Relaxed structures from a DFT study of the reaction BH2* → BH* + H* (decomposition of an adsorbed fragment; the group's H moves to a surface Si atom that is three or more bonds from its site, and its B atom bonds to a surface Si atom that is two bonds from its site) at the two atoms of one dimer (Si-BH2 and Si-H) on otherwise clean Si(001)-2×1, strained by +1.5% in its plane

They can include metastable forms and reference structures, such as a clean host or a free molecule. Learned potentials proposed many of the starting structures, and made any amorphous part.

A slab (BH35Si112), relaxed in r2SCAN+rVV10 with the first 64 atoms held:
148
Lattice="15.6054 0 0 0 15.6054 0 0 0 22.5" pbc="T T F"
H 1.951 0.807 6
H 5.852 0.807 6
H 9.753 0.807 6
H 13.655 0.807 6
H 1.951 3.094 6
H 5.852 3.094 6
H 9.753 3.094 6
H 13.655 3.094 6
H 1.951 4.708 6
H 5.852 4.708 6
H 9.753 4.708 6
H 13.655 4.708 6
H 1.951 6.996 6
H 5.852 6.996 6
H 9.753 6.996 6
H 13.655 6.996 6
H 1.951 8.61 6
H 5.852 8.61 6
H 9.753 8.61 6
H 13.655 8.61 6
H 1.951 10.897 6
H 5.852 10.897 6
H 9.753 10.897 6
H 13.655 10.897 6
H 1.951 12.511 6
H 5.852 12.511 6
H 9.753 12.511 6
H 13.655 12.511 6
H 1.951 14.798 6
H 5.852 14.798 6
H 9.753 14.798 6
H 13.655 14.798 6
Si 1.951 1.951 6.955
Si 5.852 1.951 6.955
Si 9.753 1.951 6.955
Si 13.655 1.951 6.955
Si 1.951 5.852 6.955
Si 5.852 5.852 6.955
Si 9.753 5.852 6.955
Si 13.655 5.852 6.955
Si 1.951 9.753 6.955
Si 5.852 9.753 6.955
Si 9.753 9.753 6.955
Si 13.655 9.753 6.955
Si 1.951 13.655 6.955
Si 5.852 13.655 6.955
Si 9.753 13.655 6.955
Si 13.655 13.655 6.955
Si 0 1.951 8.3
Si 3.901 1.951 8.3
Si 7.803 1.951 8.3
Si 11.704 1.951 8.3
Si 0 5.852 8.3
Si 3.901 5.852 8.3
Si 7.803 5.852 8.3
Si 11.704 5.852 8.3
Si 0 9.753 8.3
Si 3.901 9.753 8.3
Si 7.803 9.753 8.3
Si 11.704 9.753 8.3
Si 0 13.655 8.3
Si 3.901 13.655 8.3
Si 7.803 13.655 8.3
Si 11.704 13.655 8.3
Si 3.963 -0.001 9.643
Si 15.578 -0.001 9.649
Si 15.546 3.9 9.634
Si 3.946 7.796 9.621
Si 7.782 7.802 9.633
Si 11.764 7.8 9.636
Si 15.586 7.802 9.642
Si 3.912 11.709 9.633
Si 7.765 11.701 9.643
Si 11.741 11.708 9.632
Si 15.553 11.706 9.632
Si 7.788 -0.001 9.65
Si 3.925 3.904 9.653
Si 7.751 3.907 9.651
Si 11.707 3.908 9.655
Si 11.739 15.598 9.662
Si 1.978 0.001 10.878
Si 1.918 3.9 10.879
Si 9.718 3.93 10.926
Si 1.979 7.8 10.877
Si 9.777 7.801 10.87
Si 1.922 11.706 10.88
Si 9.76 11.71 10.881
Si 9.756 15.59 10.934
Si 5.854 7.78 11.046
Si 5.882 0 11.095
Si 5.837 3.909 11.107
Si 13.631 3.897 11.077
Si 13.68 7.807 11.086
Si 5.825 11.717 11.057
Si 13.65 11.71 11.076
Si 13.666 15.596 11.103
Si 9.902 9.756 12.142
Si 1.948 1.95 12.187
Si 9.735 1.959 12.213
Si 1.949 5.851 12.185
Si 9.715 5.896 12.225
Si 1.965 9.751 12.182
Si 9.775 13.621 12.244
Si 1.947 13.657 12.187
Si 5.787 9.742 12.388
Si 5.853 1.951 12.499
Si 13.654 1.955 12.485
Si 13.669 5.846 12.466
Si 5.853 5.872 12.506
Si 13.684 9.765 12.469
Si 5.842 13.641 12.488
Si 13.639 13.641 12.499
Si 7.922 9.672 13.41
Si 3.78 1.846 13.717
Si 11.586 1.873 13.714
Si 0.115 2.051 13.714
Si 7.912 2.058 13.74
Si 0.118 5.746 13.715
Si 11.606 5.911 13.682
Si 3.778 5.958 13.714
Si 3.789 9.644 13.719
Si 11.646 9.837 13.706
Si 0.133 9.858 13.704
Si 0.112 13.546 13.712
Si 11.582 13.583 13.748
Si 3.779 13.762 13.713
Si 7.911 5.879 13.773
Si 7.891 13.545 13.756
Si 2.902 3.901 14.44
Si 10.668 3.908 14.44
Si 1.001 7.801 14.435
Si 2.914 11.704 14.436
Si 0.993 15.6 14.439
Si 8.806 15.602 14.456
Si 8.86 11.516 14.602
Si 8.621 7.894 14.87
Si 11.011 7.868 14.861
Si 11.021 15.556 14.968
Si 3.222 0.001 15.135
Si 0.674 3.898 15.129
Si 8.459 3.948 15.094
Si 3.229 7.799 15.138
Si 0.689 11.7 15.123
Si 11.155 11.679 15.122
B 7.86 9.663 15.53
H 6.702 9.812 15.79
H 8.688 10.235 16.229
H 11.497 7.836 16.271

A slab (BH35Si112), relaxed in r2SCAN+rVV10 with the first 64 atoms held:
148
Lattice="15.6054 0 0 0 15.6054 0 0 0 22.5" pbc="T T F"
H 1.951 0.807 6
H 5.852 0.807 6
H 9.753 0.807 6
H 13.655 0.807 6
H 1.951 3.094 6
H 5.852 3.094 6
H 9.753 3.094 6
H 13.655 3.094 6
H 1.951 4.708 6
H 5.852 4.708 6
H 9.753 4.708 6
H 13.655 4.708 6
H 1.951 6.996 6
H 5.852 6.996 6
H 9.753 6.996 6
H 13.655 6.996 6
H 1.951 8.61 6
H 5.852 8.61 6
H 9.753 8.61 6
H 13.655 8.61 6
H 1.951 10.897 6
H 5.852 10.897 6
H 9.753 10.897 6
H 13.655 10.897 6
H 1.951 12.511 6
H 5.852 12.511 6
H 9.753 12.511 6
H 13.655 12.511 6
H 1.951 14.798 6
H 5.852 14.798 6
H 9.753 14.798 6
H 13.655 14.798 6
Si 1.951 1.951 6.955
Si 5.852 1.951 6.955
Si 9.753 1.951 6.955
Si 13.655 1.951 6.955
Si 1.951 5.852 6.955
Si 5.852 5.852 6.955
Si 9.753 5.852 6.955
Si 13.655 5.852 6.955
Si 1.951 9.753 6.955
Si 5.852 9.753 6.955
Si 9.753 9.753 6.955
Si 13.655 9.753 6.955
Si 1.951 13.655 6.955
Si 5.852 13.655 6.955
Si 9.753 13.655 6.955
Si 13.655 13.655 6.955
Si 0 1.951 8.3
Si 3.901 1.951 8.3
Si 7.803 1.951 8.3
Si 11.704 1.951 8.3
Si 0 5.852 8.3
Si 3.901 5.852 8.3
Si 7.803 5.852 8.3
Si 11.704 5.852 8.3
Si 0 9.753 8.3
Si 3.901 9.753 8.3
Si 7.803 9.753 8.3
Si 11.704 9.753 8.3
Si 0 13.655 8.3
Si 3.901 13.655 8.3
Si 7.803 13.655 8.3
Si 11.704 13.655 8.3
Si 15.561 0.001 9.631
Si 3.949 3.908 9.647
Si 3.899 7.795 9.634
Si 7.746 7.806 9.636
Si 11.744 7.796 9.631
Si 15.569 7.799 9.624
Si 3.924 11.711 9.618
Si 7.761 11.703 9.63
Si 11.759 11.713 9.639
Si 15.594 11.71 9.639
Si 3.932 15.6 9.646
Si 7.776 3.908 9.655
Si 11.736 3.909 9.669
Si 15.583 3.901 9.653
Si 7.77 15.593 9.663
Si 11.727 15.594 9.658
Si 1.933 0.005 10.876
Si 1.973 3.917 10.899
Si 9.745 3.932 10.942
Si 1.92 7.799 10.897
Si 9.749 7.784 10.859
Si 1.97 11.692 10.897
Si 9.758 11.7 10.859
Si 9.75 15.563 10.948
Si 5.83 11.714 11.035
Si 13.653 0.01 11.079
Si 5.87 3.929 11.099
Si 13.668 3.906 11.104
Si 5.811 7.785 11.053
Si 13.665 7.788 11.053
Si 13.685 11.714 11.074
Si 5.849 15.595 11.102
Si 9.826 9.746 12.111
Si 9.772 1.948 12.218
Si 1.949 1.95 12.181
Si 1.962 5.854 12.212
Si 1.975 9.75 12.203
Si 1.948 13.661 12.175
Si 9.738 5.9 12.264
Si 9.72 13.573 12.272
Si 13.769 9.744 12.417
Si 5.741 9.758 12.375
Si 13.67 1.945 12.498
Si 5.816 1.96 12.468
Si 5.808 5.886 12.521
Si 13.695 5.867 12.487
Si 5.816 13.622 12.49
Si 13.704 13.667 12.471
Si 7.873 9.759 13.377
Si 11.706 9.7 13.572
Si 0.135 1.86 13.715
Si 11.592 1.934 13.721
Si 7.88 1.953 13.681
Si 3.77 2.067 13.72
Si 3.741 5.839 13.737
Si 11.618 5.878 13.698
Si 0.135 5.993 13.747
Si 0.157 9.615 13.739
Si 3.759 9.769 13.727
Si 3.763 13.545 13.716
Si 11.657 13.739 13.735
Si 0.144 13.758 13.719
Si 7.866 6.052 13.796
Si 7.842 13.478 13.808
Si 2.912 0.005 14.44
Si 1 3.933 14.426
Si 8.805 3.988 14.439
Si 1 11.68 14.419
Si 10.876 11.678 14.428
Si 8.809 15.529 14.446
Si 11.021 3.922 14.87
Si 3.118 7.807 14.916
Si 11.031 7.857 14.865
Si 8.648 8.038 14.93
Si 8.588 11.494 14.945
Si 11.026 0.011 15.02
Si 0.687 0.008 15.124
Si 3.225 3.934 15.093
Si 3.225 11.674 15.075
Si 0.681 7.805 15.22
B 7.793 9.742 15.498
H 6.626 9.763 15.763
H 3.769 7.817 16.261
H 11.559 7.941 16.257

A slab (BH35Si112), relaxed in r2SCAN+rVV10 with the first 64 atoms held:
148
Lattice="15.6054 0 0 0 15.6054 0 0 0 22.5" pbc="T T F"
H 1.951 0.807 6
H 5.852 0.807 6
H 9.753 0.807 6
H 13.655 0.807 6
H 1.951 3.094 6
H 5.852 3.094 6
H 9.753 3.094 6
H 13.655 3.094 6
H 1.951 4.708 6
H 5.852 4.708 6
H 9.753 4.708 6
H 13.655 4.708 6
H 1.951 6.996 6
H 5.852 6.996 6
H 9.753 6.996 6
H 13.655 6.996 6
H 1.951 8.61 6
H 5.852 8.61 6
H 9.753 8.61 6
H 13.655 8.61 6
H 1.951 10.897 6
H 5.852 10.897 6
H 9.753 10.897 6
H 13.655 10.897 6
H 1.951 12.511 6
H 5.852 12.511 6
H 9.753 12.511 6
H 13.655 12.511 6
H 1.951 14.798 6
H 5.852 14.798 6
H 9.753 14.798 6
H 13.655 14.798 6
Si 1.951 1.951 6.955
Si 5.852 1.951 6.955
Si 9.753 1.951 6.955
Si 13.655 1.951 6.955
Si 1.951 5.852 6.955
Si 5.852 5.852 6.955
Si 9.753 5.852 6.955
Si 13.655 5.852 6.955
Si 1.951 9.753 6.955
Si 5.852 9.753 6.955
Si 9.753 9.753 6.955
Si 13.655 9.753 6.955
Si 1.951 13.655 6.955
Si 5.852 13.655 6.955
Si 9.753 13.655 6.955
Si 13.655 13.655 6.955
Si 0 1.951 8.3
Si 3.901 1.951 8.3
Si 7.803 1.951 8.3
Si 11.704 1.951 8.3
Si 0 5.852 8.3
Si 3.901 5.852 8.3
Si 7.803 5.852 8.3
Si 11.704 5.852 8.3
Si 0 9.753 8.3
Si 3.901 9.753 8.3
Si 7.803 9.753 8.3
Si 11.704 9.753 8.3
Si 0 13.655 8.3
Si 3.901 13.655 8.3
Si 7.803 13.655 8.3
Si 11.704 13.655 8.3
Si 15.588 0.001 9.647
Si 15.561 3.902 9.648
Si 3.929 7.792 9.618
Si 7.78 7.802 9.628
Si 11.762 7.798 9.627
Si 15.586 7.799 9.629
Si 3.905 11.711 9.63
Si 7.765 11.706 9.635
Si 11.738 11.714 9.627
Si 15.57 11.707 9.64
Si 3.96 15.603 9.65
Si 3.925 3.907 9.659
Si 7.756 3.905 9.651
Si 11.703 3.907 9.658
Si 7.788 15.598 9.657
Si 11.736 15.595 9.665
Si 1.977 0.003 10.893
Si 1.932 3.899 10.916
Si 9.715 3.932 10.938
Si 1.961 7.798 10.881
Si 9.78 7.786 10.859
Si 1.934 11.709 10.914
Si 9.759 11.715 10.877
Si 5.843 7.77 11.026
Si 5.821 11.735 11.031
Si 9.757 15.581 10.952
Si 13.673 0.003 11.089
Si 5.848 3.905 11.102
Si 13.628 3.891 11.075
Si 13.682 7.793 11.06
Si 13.648 11.725 11.059
Si 5.884 15.6 11.105
Si 9.844 9.749 12.11
Si 1.952 1.945 12.209
Si 9.729 1.956 12.22
Si 1.939 5.872 12.2
Si 9.704 5.902 12.243
Si 1.956 9.732 12.191
Si 1.955 13.665 12.205
Si 5.799 9.751 12.317
Si 9.728 13.598 12.277
Si 13.711 9.761 12.408
Si 5.849 1.951 12.5
Si 13.649 1.951 12.485
Si 13.65 5.845 12.452
Si 5.886 5.87 12.492
Si 5.842 13.634 12.501
Si 13.67 13.658 12.478
Si 7.894 9.733 13.366
Si 11.675 9.725 13.608
Si 3.788 1.831 13.73
Si 11.579 1.877 13.714
Si 0.106 2.032 13.711
Si 7.903 2.055 13.742
Si 0.089 5.755 13.696
Si 3.81 5.873 13.668
Si 11.598 5.909 13.685
Si 3.826 9.737 13.659
Si 0.114 9.86 13.686
Si 0.119 13.567 13.713
Si 11.619 13.721 13.73
Si 3.785 13.773 13.725
Si 7.917 5.931 13.815
Si 7.869 13.494 13.808
Si 0.998 -0.001 14.428
Si 2.881 3.863 14.405
Si 10.663 3.908 14.444
Si 2.89 11.741 14.403
Si 0.782 7.807 14.515
Si 8.756 15.584 14.474
Si 10.931 11.679 14.595
Si 3.132 7.808 14.849
Si 10.977 7.861 14.867
Si 8.591 7.998 14.918
Si 8.615 11.479 14.931
Si 10.989 15.602 15.039
Si 0.664 3.897 15.095
Si 8.456 3.957 15.096
Si 0.673 11.703 15.108
Si 3.223 -0.001 15.156
B 7.78 9.743 15.48
H 6.605 9.771 15.718
H 3.535 7.819 16.282
H 11.521 7.887 16.255

A slab (BH35Si112), relaxed in r2SCAN+rVV10 with the first 64 atoms held:
148
Lattice="15.6054 0 0 0 15.6054 0 0 0 22.5" pbc="T T F"
H 1.951 0.807 6
H 5.852 0.807 6
H 9.753 0.807 6
H 13.655 0.807 6
H 1.951 3.094 6
H 5.852 3.094 6
H 9.753 3.094 6
H 13.655 3.094 6
H 1.951 4.708 6
H 5.852 4.708 6
H 9.753 4.708 6
H 13.655 4.708 6
H 1.951 6.996 6
H 5.852 6.996 6
H 9.753 6.996 6
H 13.655 6.996 6
H 1.951 8.61 6
H 5.852 8.61 6
H 9.753 8.61 6
H 13.655 8.61 6
H 1.951 10.897 6
H 5.852 10.897 6
H 9.753 10.897 6
H 13.655 10.897 6
H 1.951 12.511 6
H 5.852 12.511 6
H 9.753 12.511 6
H 13.655 12.511 6
H 1.951 14.798 6
H 5.852 14.798 6
H 9.753 14.798 6
H 13.655 14.798 6
Si 1.951 1.951 6.955
Si 5.852 1.951 6.955
Si 9.753 1.951 6.955
Si 13.655 1.951 6.955
Si 1.951 5.852 6.955
Si 5.852 5.852 6.955
Si 9.753 5.852 6.955
Si 13.655 5.852 6.955
Si 1.951 9.753 6.955
Si 5.852 9.753 6.955
Si 9.753 9.753 6.955
Si 13.655 9.753 6.955
Si 1.951 13.655 6.955
Si 5.852 13.655 6.955
Si 9.753 13.655 6.955
Si 13.655 13.655 6.955
Si 0 1.951 8.3
Si 3.901 1.951 8.3
Si 7.803 1.951 8.3
Si 11.704 1.951 8.3
Si 0 5.852 8.3
Si 3.901 5.852 8.3
Si 7.803 5.852 8.3
Si 11.704 5.852 8.3
Si 0 9.753 8.3
Si 3.901 9.753 8.3
Si 7.803 9.753 8.3
Si 11.704 9.753 8.3
Si 0 13.655 8.3
Si 3.901 13.655 8.3
Si 7.803 13.655 8.3
Si 11.704 13.655 8.3
Si 15.582 0 9.647
Si 15.557 3.902 9.645
Si 3.932 7.792 9.619
Si 7.781 7.801 9.631
Si 11.762 7.797 9.629
Si 15.582 7.8 9.632
Si 3.909 11.713 9.629
Si 7.767 11.706 9.637
Si 11.74 11.713 9.63
Si 15.566 11.707 9.638
Si 3.968 15.602 9.646
Si 3.928 3.905 9.657
Si 7.756 3.905 9.651
Si 11.705 3.909 9.659
Si 7.787 15.6 9.656
Si 11.732 15.596 9.664
Si 1.981 0.002 10.878
Si 1.931 3.902 10.903
Si 9.715 3.936 10.938
Si 1.963 7.799 10.877
Si 9.78 7.795 10.863
Si 1.934 11.704 10.901
Si 9.76 11.717 10.877
Si 9.753 15.577 10.949
Si 5.843 7.772 11.03
Si 5.822 11.732 11.038
Si 13.666 -0.001 11.091
Si 5.847 3.907 11.106
Si 13.631 3.899 11.08
Si 13.678 7.797 11.068
Si 13.651 11.715 11.066
Si 5.885 15.598 11.109
Si 9.85 9.754 12.117
Si 1.953 1.943 12.197
Si 9.725 1.957 12.214
Si 1.923 5.864 12.194
Si 9.7 5.906 12.247
Si 1.942 9.74 12.188
Si 1.957 13.664 12.192
Si 5.799 9.748 12.33
Si 9.732 13.606 12.273
Si 13.708 9.759 12.433
Si 5.85 1.951 12.503
Si 13.647 1.953 12.484
Si 13.661 5.849 12.468
Si 5.876 5.872 12.501
Si 5.851 13.631 12.51
Si 13.657 13.652 12.484
Si 7.901 9.731 13.37
Si 11.66 9.744 13.625
Si 3.783 1.832 13.73
Si 11.576 1.885 13.711
Si 0.108 2.037 13.712
Si 7.908 2.05 13.742
Si 0.11 5.793 13.705
Si 3.79 5.89 13.673
Si 11.597 5.917 13.691
Si 3.811 9.716 13.665
Si 0.132 9.816 13.694
Si 0.116 13.566 13.708
Si 11.599 13.675 13.731
Si 3.783 13.774 13.726
Si 7.911 5.935 13.821
Si 7.883 13.476 13.817
Si 1.004 0 14.439
Si 2.872 3.869 14.422
Si 2.884 11.734 14.411
Si 10.662 3.916 14.452
Si 8.744 15.573 14.493
Si 0.719 7.806 14.757
Si 10.989 11.66 14.766
Si 3.102 7.806 14.884
Si 10.974 7.867 14.87
Si 8.587 7.999 14.924
Si 8.635 11.461 14.941
Si 10.978 15.589 14.982
Si 0.656 3.909 15.074
Si 8.455 3.956 15.079
Si 0.67 11.693 15.071
Si 3.23 -0.001 15.159
B 7.774 9.744 15.493
H 6.595 9.767 15.715
H 3.624 7.814 16.28
H 11.516 7.878 16.259

A slab (BH35Si112), relaxed in r2SCAN+rVV10 with the first 64 atoms held:
148
Lattice="15.6054 0 0 0 15.6054 0 0 0 22.5" pbc="T T F"
H 1.951 0.807 6
H 5.852 0.807 6
H 9.753 0.807 6
H 13.655 0.807 6
H 1.951 3.094 6
H 5.852 3.094 6
H 9.753 3.094 6
H 13.655 3.094 6
H 1.951 4.708 6
H 5.852 4.708 6
H 9.753 4.708 6
H 13.655 4.708 6
H 1.951 6.996 6
H 5.852 6.996 6
H 9.753 6.996 6
H 13.655 6.996 6
H 1.951 8.61 6
H 5.852 8.61 6
H 9.753 8.61 6
H 13.655 8.61 6
H 1.951 10.897 6
H 5.852 10.897 6
H 9.753 10.897 6
H 13.655 10.897 6
H 1.951 12.511 6
H 5.852 12.511 6
H 9.753 12.511 6
H 13.655 12.511 6
H 1.951 14.798 6
H 5.852 14.798 6
H 9.753 14.798 6
H 13.655 14.798 6
Si 1.951 1.951 6.955
Si 5.852 1.951 6.955
Si 9.753 1.951 6.955
Si 13.655 1.951 6.955
Si 1.951 5.852 6.955
Si 5.852 5.852 6.955
Si 9.753 5.852 6.955
Si 13.655 5.852 6.955
Si 1.951 9.753 6.955
Si 5.852 9.753 6.955
Si 9.753 9.753 6.955
Si 13.655 9.753 6.955
Si 1.951 13.655 6.955
Si 5.852 13.655 6.955
Si 9.753 13.655 6.955
Si 13.655 13.655 6.955
Si 0 1.951 8.3
Si 3.901 1.951 8.3
Si 7.803 1.951 8.3
Si 11.704 1.951 8.3
Si 0 5.852 8.3
Si 3.901 5.852 8.3
Si 7.803 5.852 8.3
Si 11.704 5.852 8.3
Si 0 9.753 8.3
Si 3.901 9.753 8.3
Si 7.803 9.753 8.3
Si 11.704 9.753 8.3
Si 0 13.655 8.3
Si 3.901 13.655 8.3
Si 7.803 13.655 8.3
Si 11.704 13.655 8.3
Si 15.583 0.001 9.645
Si 15.551 3.901 9.635
Si 3.938 7.794 9.612
Si 7.781 7.801 9.627
Si 11.757 7.795 9.639
Si 15.596 7.8 9.632
Si 3.91 11.712 9.627
Si 7.766 11.702 9.643
Si 11.737 11.711 9.63
Si 15.56 11.708 9.627
Si 3.961 15.601 9.641
Si 3.929 3.907 9.654
Si 7.762 3.907 9.658
Si 11.711 3.91 9.658
Si 7.793 15.6 9.661
Si 11.723 15.598 9.681
Si 1.979 0.002 10.879
Si 1.923 3.901 10.881
Si 9.728 3.943 10.943
Si 1.98 7.798 10.877
Si 9.77 7.786 10.88
Si 1.926 11.707 10.879
Si 9.762 11.703 10.885
Si 5.844 7.776 11.023
Si 5.818 11.723 11.048
Si 9.746 15.588 10.994
Si 13.674 0.003 11.095
Si 5.846 3.917 11.11
Si 13.638 3.898 11.076
Si 13.693 7.793 11.063
Si 13.652 11.715 11.059
Si 5.879 15.594 11.092
Si 9.849 9.747 12.132
Si 1.951 1.951 12.188
Si 9.744 1.99 12.246
Si 1.952 5.851 12.187
Si 1.971 9.752 12.176
Si 1.952 13.658 12.185
Si 9.72 5.895 12.257
Si 5.781 9.737 12.346
Si 9.724 13.584 12.286
Si 13.738 9.757 12.419
Si 5.835 1.943 12.477
Si 13.666 1.96 12.485
Si 13.68 5.85 12.46
Si 5.854 5.893 12.504
Si 5.841 13.636 12.5
Si 13.682 13.648 12.475
Si 7.891 9.722 13.374
Si 11.698 9.709 13.613
Si 3.779 1.844 13.714
Si 11.603 1.932 13.714
Si 7.882 1.999 13.713
Si 0.123 2.058 13.715
Si 0.123 5.743 13.716
Si 11.619 5.883 13.667
Si 3.781 5.965 13.711
Si 3.8 9.645 13.703
Si 0.152 9.857 13.701
Si 0.131 13.544 13.717
Si 11.63 13.701 13.718
Si 3.776 13.762 13.713
Si 7.899 6.001 13.795
Si 7.866 13.492 13.814
Si 0.997 0 14.434
Si 2.912 3.905 14.433
Si 1.008 7.797 14.427
Si 2.916 11.7 14.423
Si 8.77 15.566 14.444
Si 10.909 11.666 14.531
Si 10.898 3.926 14.682
Si 8.538 3.974 14.896
Si 11.02 7.837 14.865
Si 8.631 8.007 14.925
Si 8.609 11.476 14.932
Si 10.995 0.004 14.973
Si 3.223 0 15.136
Si 0.687 3.9 15.136
Si 3.235 7.807 15.131
Si 0.692 11.695 15.134
B 7.792 9.735 15.482
H 6.618 9.749 15.726
H 8.102 3.915 16.32
H 11.544 7.866 16.262

A slab (BH35Si112), relaxed in r2SCAN+rVV10 with the first 64 atoms held:
148
Lattice="15.6054 0 0 0 15.6054 0 0 0 22.5" pbc="T T F"
H 1.951 0.807 6
H 5.852 0.807 6
H 9.753 0.807 6
H 13.655 0.807 6
H 1.951 3.094 6
H 5.852 3.094 6
H 9.753 3.094 6
H 13.655 3.094 6
H 1.951 4.708 6
H 5.852 4.708 6
H 9.753 4.708 6
H 13.655 4.708 6
H 1.951 6.996 6
H 5.852 6.996 6
H 9.753 6.996 6
H 13.655 6.996 6
H 1.951 8.61 6
H 5.852 8.61 6
H 9.753 8.61 6
H 13.655 8.61 6
H 1.951 10.897 6
H 5.852 10.897 6
H 9.753 10.897 6
H 13.655 10.897 6
H 1.951 12.511 6
H 5.852 12.511 6
H 9.753 12.511 6
H 13.655 12.511 6
H 1.951 14.798 6
H 5.852 14.798 6
H 9.753 14.798 6
H 13.655 14.798 6
Si 1.951 1.951 6.955
Si 5.852 1.951 6.955
Si 9.753 1.951 6.955
Si 13.655 1.951 6.955
Si 1.951 5.852 6.955
Si 5.852 5.852 6.955
Si 9.753 5.852 6.955
Si 13.655 5.852 6.955
Si 1.951 9.753 6.955
Si 5.852 9.753 6.955
Si 9.753 9.753 6.955
Si 13.655 9.753 6.955
Si 1.951 13.655 6.955
Si 5.852 13.655 6.955
Si 9.753 13.655 6.955
Si 13.655 13.655 6.955
Si 0 1.951 8.3
Si 3.901 1.951 8.3
Si 7.803 1.951 8.3
Si 11.704 1.951 8.3
Si 0 5.852 8.3
Si 3.901 5.852 8.3
Si 7.803 5.852 8.3
Si 11.704 5.852 8.3
Si 0 9.753 8.3
Si 3.901 9.753 8.3
Si 7.803 9.753 8.3
Si 11.704 9.753 8.3
Si 0 13.655 8.3
Si 3.901 13.655 8.3
Si 7.803 13.655 8.3
Si 11.704 13.655 8.3
Si 15.578 0 9.648
Si 15.547 3.901 9.635
Si 3.941 7.793 9.614
Si 7.782 7.801 9.632
Si 11.758 7.794 9.638
Si 15.589 7.8 9.637
Si 3.912 11.713 9.629
Si 7.763 11.703 9.64
Si 11.737 11.712 9.63
Si 15.556 11.708 9.628
Si 3.965 15.601 9.644
Si 3.93 3.906 9.655
Si 7.758 3.907 9.654
Si 11.711 3.91 9.655
Si 7.789 15.602 9.658
Si 11.727 15.599 9.674
Si 1.979 0.001 10.877
Si 1.921 3.901 10.878
Si 9.725 3.938 10.93
Si 1.979 7.799 10.875
Si 9.773 7.787 10.879
Si 1.924 11.707 10.877
Si 9.758 11.71 10.877
Si 5.846 7.777 11.03
Si 9.747 15.59 10.969
Si 13.666 0.001 11.1
Si 5.846 3.915 11.11
Si 13.635 3.899 11.079
Si 13.685 7.795 11.072
Si 5.82 11.723 11.05
Si 13.651 11.714 11.065
Si 5.883 15.592 11.099
Si 9.854 9.752 12.126
Si 1.949 1.95 12.186
Si 9.752 1.979 12.225
Si 1.949 5.851 12.185
Si 1.97 9.752 12.177
Si 1.952 13.657 12.185
Si 9.721 5.891 12.252
Si 9.737 13.602 12.273
Si 5.792 9.74 12.352
Si 13.716 9.759 12.435
Si 5.845 1.945 12.485
Si 13.651 1.959 12.491
Si 13.662 5.848 12.471
Si 5.86 5.887 12.508
Si 5.856 13.631 12.51
Si 13.664 13.646 12.487
Si 7.905 9.733 13.379
Si 11.669 9.742 13.631
Si 3.781 1.847 13.714
Si 11.582 1.943 13.721
Si 7.901 2.009 13.718
Si 0.116 2.052 13.713
Si 0.116 5.746 13.712
Si 11.597 5.871 13.689
Si 3.782 5.964 13.71
Si 3.804 9.647 13.701
Si 0.143 9.856 13.699
Si 0.124 13.545 13.715
Si 11.605 13.666 13.728
Si 3.782 13.759 13.713
Si 7.906 5.982 13.803
Si 7.889 13.471 13.824
Si 2.908 3.906 14.438
Si 1.006 7.799 14.43
Si 2.917 11.7 14.43
Si 0.996 15.603 14.44
Si 8.787 15.561 14.472
Si 10.948 3.925 14.835
Si 11.003 11.656 14.781
Si 8.551 3.966 14.929
Si 11.019 7.843 14.859
Si 8.63 8.007 14.931
Si 8.649 11.458 14.947
Si 11.008 15.604 14.948
Si 3.226 0 15.131
Si 0.68 3.9 15.124
Si 3.234 7.808 15.126
Si 0.691 11.695 15.125
B 7.793 9.737 15.499
H 6.616 9.748 15.728
H 8.065 3.906 16.337
H 11.548 7.872 16.254
